Relaxed point defects in Mo3N2 (R-3m)

Each is one defect in a periodic cell, named by the atoms that it adds and removes. Nearby atoms may have rearranged, and its site needn't be the most stable one. Unless it was free, the lattice is the bulk crystal's, which may come from another functional.

Sc in place of one Mo atom (Mo47N32Sc), relaxed in r2SCAN:
80
Lattice="5.7016 -3.2918 -7.9598 0 6.5836 -7.9598 5.7016 3.2918 7.9598" pbc="T T T"
Mo 5.705 3.293 -13.152
Mo 5.705 1.652 -10.776
Mo 4.283 4.115 -10.777
Mo 7.127 4.115 -10.776
N 5.705 -1.612 -9.402
N 4.28 0.835 -9.428
N 7.129 0.835 -9.427
N 2.863 3.289 -9.428
N 5.704 3.293 -9.415
N 8.546 3.29 -9.428
N 1.456 5.747 -9.402
N 9.953 5.747 -9.402
N 4.287 5.756 -9.427
N 7.122 5.756 -9.428
Mo 4.246 -0.763 -7.959
Mo 2.854 1.647 -7.959
Mo 5.704 1.651 -7.96
Mo 1.462 4.058 -7.959
Mo 4.282 4.114 -7.96
Mo 7.128 4.115 -7.96
N 5.705 0.007 -6.506
N 4.279 2.471 -6.51
N 7.129 2.471 -6.51
N 2.859 4.937 -6.506
N 5.704 4.939 -6.51
N 8.55 4.937 -6.507
Mo 4.279 -0.823 -5.147
Mo 7.13 -0.823 -5.146
Mo 2.86 1.651 -5.139
Mo 5.705 1.651 -5.146
Mo 8.55 1.651 -5.139
Mo 1.427 4.117 -5.147
Mo 4.282 4.115 -5.146
Mo 7.127 4.115 -5.146
Mo 9.983 4.118 -5.147
Mo 2.852 6.586 -5.146
Mo 5.704 6.579 -5.139
Mo 8.557 6.587 -5.147
Mo 2.852 0.001 -2.811
Mo 5.705 0.008 -2.819
Mo 8.557 0 -2.811
Mo 1.427 2.47 -2.811
Mo 4.282 2.472 -2.811
Mo 7.127 2.472 -2.812
Mo 9.983 2.47 -2.811
Mo 2.86 4.936 -2.819
Mo 5.705 4.936 -2.812
Mo 8.55 4.936 -2.82
Mo 4.279 7.411 -2.811
Mo 7.13 7.41 -2.811
N 2.86 1.651 -1.453
N 8.551 1.651 -1.452
N 5.705 6.579 -1.452
N 5.705 1.648 -1.447
N 4.279 4.116 -1.447
N 7.13 4.116 -1.449
Sc 0.003 0.002 0.001
Mo 2.92 0.003 0.001
Mo 5.704 0.001 0.001
Mo 8.489 0.003 0.001
Mo 1.463 2.527 0.001
Mo 4.282 2.472 0.003
Mo 7.128 2.473 0.002
Mo 2.853 4.94 0.001
Mo 5.705 4.937 0.002
Mo 4.247 7.35 0.001
N 1.456 0.84 1.446
N 9.954 0.84 1.445
N 5.705 8.2 1.445
N 4.287 0.831 1.47
N 7.122 0.831 1.47
N 2.863 3.297 1.47
N 5.704 3.293 1.458
N 8.546 3.297 1.47
N 4.281 5.752 1.47
N 7.129 5.753 1.47
Mo 4.283 2.472 2.819
Mo 7.127 2.473 2.819
Mo 5.705 4.936 2.819
Mo 5.705 3.294 5.195
